Relaxed surfaces of Bi12TiO20 (I23)

Miller indices refer to the conventional cell with roughly a = 10.2 Å. A slab's termination, or an adsorbate's site, needn't be the most stable one. Unless it was free, the lattice is the bulk crystal's, which may come from another functional.

A (110) slab with OH added as an adsorbate (24 Bi, 1 H, 41 O and 2 Ti atoms, net moment 1 μB), relaxed in r2SCAN with the first 34 atoms held:
68
Lattice="8.8477 0 0 -2.9492 8.3417 0 0 0 29.2097" pbc="T T F"
Bi 8.233 0.891 6.359
O 1.273 2.152 6.612
O -2.173 7.843 6.989
O 6.958 4.503 7.076
O 3.933 0.478 7.183
Bi 0.241 3.96 7.477
Bi 2.135 7.059 7.578
O 3.837 8.216 7.693
O 8.049 2.187 8.102
Bi 2.168 0.777 8.155
Bi 6.117 5.915 8.3
O 3.565 5.102 8.365
Bi 5.837 2.302 8.712
O -0.722 6.658 8.893
O 1.075 4.025 9.521
Ti 2.944 4.184 9.738
O 1.863 7.358 9.676
O 3.684 2.517 9.811
O 6.367 4.139 9.771
O 6.509 1.441 10.535
Bi 0.045 6.43 10.8
Bi 3.701 7.596 10.872
Bi 0.054 2.083 11.111
O 3.384 5.058 11.289
O 2.379 0.043 11.436
O 6.624 6.215 11.642
Bi 6.008 4.247 11.894
Bi 3.713 1.456 12.186
O -0.785 3.619 12.248
O 8.238 0.551 12.528
O 1.8 2.57 12.479
O 2.345 7.747 12.451
Bi 2.013 4.616 13.243
Bi -2.217 7.607 13.466
O 3.69 3.799 14.165
O 4.772 6.745 14.236
O 3.591 0.622 14.257
O 6.63 4.678 14.486
Bi 3.072 8.184 14.503
Bi -0.953 2.959 14.897
O 0.736 4.145 15.081
O 2.219 6.447 15.277
O 0.703 0.732 15.39
Bi 4.866 4.938 15.582
Bi 2.982 1.825 15.862
Bi 0.177 6.368 15.929
O 5.126 2.459 16.133
O 7.064 0.245 16.921
O 3.375 0.018 17.018
Ti 0.033 0.081 16.956
O -1.15 3.323 17.041
O 6.409 6.61 17.205
O 0.666 5.7 17.831
Bi 6.067 2.134 17.979
O 0.781 1.014 18.249
Bi 0.55 3.685 18.586
O 5.21 4.223 18.612
Bi 3.01 6.572 18.608
O 3.627 2.17 18.739
Bi 2.91 0.237 19.17
Bi 6.45 5.768 19.201
O 2.04 8.09 19.576
O 2.33 4.797 19.761
O -1.013 4.221 19.878
O 4.71 6.595 20.018
Bi 3.815 3.514 20.381
O 2.267 1.983 20.909
H 1.922 1.907 21.804

A (110) slab with OH added as an adsorbate (24 Bi, 1 H, 41 O and 2 Ti atoms, net moment 1 μB), relaxed in r2SCAN with the first 34 atoms held:
68
Lattice="8.8477 0 0 -2.9492 8.3417 0 0 0 29.2097" pbc="T T F"
Bi 8.233 0.891 6.359
O 1.273 2.152 6.612
O -2.173 7.843 6.989
O 6.958 4.503 7.076
O 3.933 0.478 7.183
Bi 0.241 3.96 7.477
Bi 2.135 7.059 7.578
O 3.837 8.216 7.693
O 8.049 2.187 8.102
Bi 2.168 0.777 8.155
Bi 6.117 5.915 8.3
O 3.565 5.102 8.365
Bi 5.837 2.302 8.712
O -0.722 6.658 8.893
O 1.075 4.025 9.521
Ti 2.944 4.184 9.738
O 1.863 7.358 9.676
O 3.684 2.517 9.811
O 6.367 4.139 9.771
O 6.509 1.441 10.535
Bi 0.045 6.43 10.8
Bi 3.701 7.596 10.872
Bi 0.054 2.083 11.111
O 3.384 5.058 11.289
O 2.379 0.043 11.436
O 6.624 6.215 11.642
Bi 6.008 4.247 11.894
Bi 3.713 1.456 12.186
O -0.785 3.619 12.248
O 8.238 0.551 12.528
O 1.8 2.57 12.479
O 2.345 7.747 12.451
Bi 2.013 4.616 13.243
Bi -2.217 7.607 13.466
O 3.557 0.634 14.238
O 3.67 3.788 14.232
O 4.752 6.694 14.184
O 6.649 4.655 14.446
Bi 3.043 8.113 14.534
Bi -0.957 2.846 14.763
O 0.701 4.056 15.043
O 2.146 6.384 15.233
O 0.543 0.778 15.345
Bi 4.955 4.992 15.59
Bi 3.012 1.886 15.814
Bi 0.036 6.32 15.867
O 5.085 2.369 16.2
Ti 0.024 0.048 16.938
O 7.649 3.107 16.916
O 0.376 8.31 16.938
O -2.344 6.686 17.022
O 4.106 8.329 16.95
O 0.53 5.625 17.749
Bi 6.014 1.964 18.058
O 0.766 1.141 18.267
Bi 0.526 3.466 18.256
Bi 2.975 6.307 18.41
O 5.31 3.99 18.731
Bi 2.99 0.04 19.03
O 3.703 1.979 18.962
O 2.165 4.461 19.433
O 2.053 7.834 19.403
Bi 6.585 5.435 19.629
O -0.896 3.674 19.678
O 4.336 5.925 20.07
Bi 3.913 3.75 20.417
O 6.14 4.472 21.5
H 6.842 3.81 21.565

A (110) slab (24 Bi, 40 O and 2 Ti atoms), relaxed in r2SCAN with the first 34 atoms held:
66
Lattice="8.8477 0 0 -2.9492 8.3417 0 0 0 29.2097" pbc="T T F"
Bi 8.233 0.891 6.359
O 1.273 2.152 6.612
O -2.173 7.843 6.989
O 6.958 4.503 7.076
O 3.933 0.478 7.183
Bi 0.241 3.96 7.477
Bi 2.135 7.059 7.578
O 3.837 8.216 7.693
O 8.049 2.187 8.102
Bi 2.168 0.777 8.155
Bi 6.117 5.915 8.3
O 3.565 5.102 8.365
Bi 5.837 2.302 8.712
O -0.722 6.658 8.893
O 1.075 4.025 9.521
Ti 2.944 4.184 9.738
O 1.863 7.358 9.676
O 3.684 2.517 9.811
O 6.367 4.139 9.771
O 6.509 1.441 10.535
Bi 0.045 6.43 10.8
Bi 3.701 7.596 10.872
Bi 0.054 2.083 11.111
O 3.384 5.058 11.289
O 2.379 0.043 11.436
O 6.624 6.215 11.642
Bi 6.008 4.247 11.894
Bi 3.713 1.456 12.186
O -0.785 3.619 12.248
O 8.238 0.551 12.528
O 1.8 2.57 12.479
O 2.345 7.747 12.451
Bi 2.013 4.616 13.243
Bi -2.217 7.607 13.466
O 3.672 3.779 14.182
O 4.773 6.724 14.231
O 3.573 0.622 14.258
O 6.622 4.636 14.46
Bi 3.083 8.156 14.523
Bi -0.948 2.907 14.815
O 0.703 4.144 15.067
O 2.196 6.426 15.273
O 0.692 0.705 15.421
Bi 4.895 4.915 15.598
Bi 2.978 1.849 15.838
Bi 0.148 6.354 15.908
O 5.087 2.444 16.174
O 7.044 0.138 16.898
O 7.676 3.212 16.938
O 3.366 0.036 17.033
Ti -2.935 8.339 16.971
O 6.387 6.525 17.188
O 0.619 5.708 17.816
Bi 6.122 2.098 17.996
O 0.674 0.888 18.344
Bi 0.588 3.566 18.408
O 5.279 4.144 18.607
Bi 2.957 6.471 18.554
O 3.52 2.183 19.012
Bi 2.992 0.193 19.13
Bi 6.602 5.716 19.233
O 2.086 8.034 19.528
O -1.022 3.888 19.633
O 2.219 4.732 19.719
O 4.552 6.083 20.097
Bi 3.993 3.884 20.35

A (110) slab (24 Bi, 40 O and 2 Ti atoms), relaxed in HSE06+D4 with the first 34 atoms held:
66
Lattice="8.8477 0 0 -2.9492 8.3417 0 0 0 29.2097" pbc="T T F"
Bi 8.233 0.891 6.359
O 1.273 2.152 6.612
O -2.173 7.843 6.989
O 6.958 4.503 7.076
O 3.933 0.478 7.183
Bi 0.241 3.96 7.477
Bi 2.135 7.059 7.578
O 3.837 8.216 7.693
O 8.049 2.187 8.102
Bi 2.168 0.777 8.155
Bi 6.117 5.915 8.3
O 3.565 5.102 8.365
Bi 5.837 2.302 8.712
O -0.722 6.658 8.893
O 1.075 4.025 9.521
Ti 2.944 4.184 9.738
O 1.863 7.358 9.676
O 3.684 2.517 9.811
O 6.367 4.139 9.771
O 6.509 1.441 10.535
Bi 0.045 6.43 10.8
Bi 3.701 7.596 10.872
Bi 0.054 2.083 11.111
O 3.384 5.058 11.289
O 2.379 0.043 11.436
O 6.624 6.215 11.642
Bi 6.008 4.247 11.894
Bi 3.713 1.456 12.186
O -0.785 3.619 12.248
O 8.238 0.551 12.528
O 1.8 2.57 12.479
O 2.345 7.747 12.451
Bi 2.013 4.616 13.243
Bi -2.217 7.607 13.466
O 3.572 0.638 14.226
O 3.667 3.797 14.166
O 4.782 6.729 14.224
O 6.611 4.613 14.42
Bi 3.1 8.152 14.482
Bi -0.942 2.908 14.744
O 0.684 4.153 15.018
O 2.192 6.445 15.225
O 0.683 0.71 15.363
Bi 4.907 4.914 15.555
Bi 2.998 1.851 15.802
Bi 0.149 6.382 15.816
O 5.085 2.414 16.117
Ti 0.025 0 16.902
O 7.062 0.14 16.854
O 7.671 3.183 16.853
O 3.354 0.028 16.951
O 6.392 6.53 17.08
O 0.58 5.711 17.7
Bi 6.14 2.085 17.909
O 0.699 0.862 18.261
Bi 0.583 3.598 18.273
Bi 2.975 6.485 18.416
O 5.31 4.141 18.494
O 3.539 2.169 18.91
Bi 3.012 0.191 19.037
Bi 6.611 5.725 19.106
O 2.093 8.019 19.398
O -0.991 3.935 19.515
O 2.246 4.731 19.536
O 4.552 6.099 19.919
Bi 3.996 3.894 20.19

A (110) slab with OH added as an adsorbate (24 Bi, 1 H, 41 O and 2 Ti atoms, net moment 1 μB), relaxed in HSE06+D4 with the first 34 atoms held:
68
Lattice="8.8477 0 0 -2.9492 8.3417 0 0 0 29.2097" pbc="T T F"
Bi 8.233 0.891 6.359
O 1.273 2.152 6.612
O -2.173 7.843 6.989
O 6.958 4.503 7.076
O 3.933 0.478 7.183
Bi 0.241 3.96 7.477
Bi 2.135 7.059 7.578
O 3.837 8.216 7.693
O 8.049 2.187 8.102
Bi 2.168 0.777 8.155
Bi 6.117 5.915 8.3
O 3.565 5.102 8.365
Bi 5.837 2.302 8.712
O -0.722 6.658 8.893
O 1.075 4.025 9.521
Ti 2.944 4.184 9.738
O 1.863 7.358 9.676
O 3.684 2.517 9.811
O 6.367 4.139 9.771
O 6.509 1.441 10.535
Bi 0.045 6.43 10.8
Bi 3.701 7.596 10.872
Bi 0.054 2.083 11.111
O 3.384 5.058 11.289
O 2.379 0.043 11.436
O 6.624 6.215 11.642
Bi 6.008 4.247 11.894
Bi 3.713 1.456 12.186
O -0.785 3.619 12.248
O 8.238 0.551 12.528
O 1.8 2.57 12.479
O 2.345 7.747 12.451
Bi 2.013 4.616 13.243
Bi -2.217 7.607 13.466
O 3.688 3.816 14.143
O 3.591 0.634 14.222
O 4.78 6.747 14.224
O 6.623 4.66 14.443
Bi 3.093 8.18 14.462
Bi -0.943 2.96 14.819
O 0.725 4.149 15.036
O 2.218 6.466 15.235
O 0.684 0.741 15.331
Bi 4.881 4.937 15.533
Bi 3.007 1.831 15.821
Bi 0.178 6.405 15.83
O 5.128 2.419 16.064
O 3.361 0.01 16.929
Ti 0.044 0.087 16.888
O 7.079 0.236 16.872
O -1.153 3.29 16.955
O 6.432 6.618 17.089
O 0.62 5.71 17.712
Bi 6.084 2.113 17.887
O 0.805 1.003 18.159
Bi 0.546 3.713 18.436
O 5.229 4.21 18.473
Bi 3.028 6.578 18.455
O 3.638 2.148 18.628
Bi 6.45 5.751 19.047
Bi 2.931 0.224 19.07
O 2.053 8.069 19.425
O 2.361 4.793 19.582
O -0.992 4.255 19.75
O 4.741 6.638 19.813
Bi 3.815 3.51 20.231
O 2.323 1.978 20.816
H 1.964 1.919 21.703
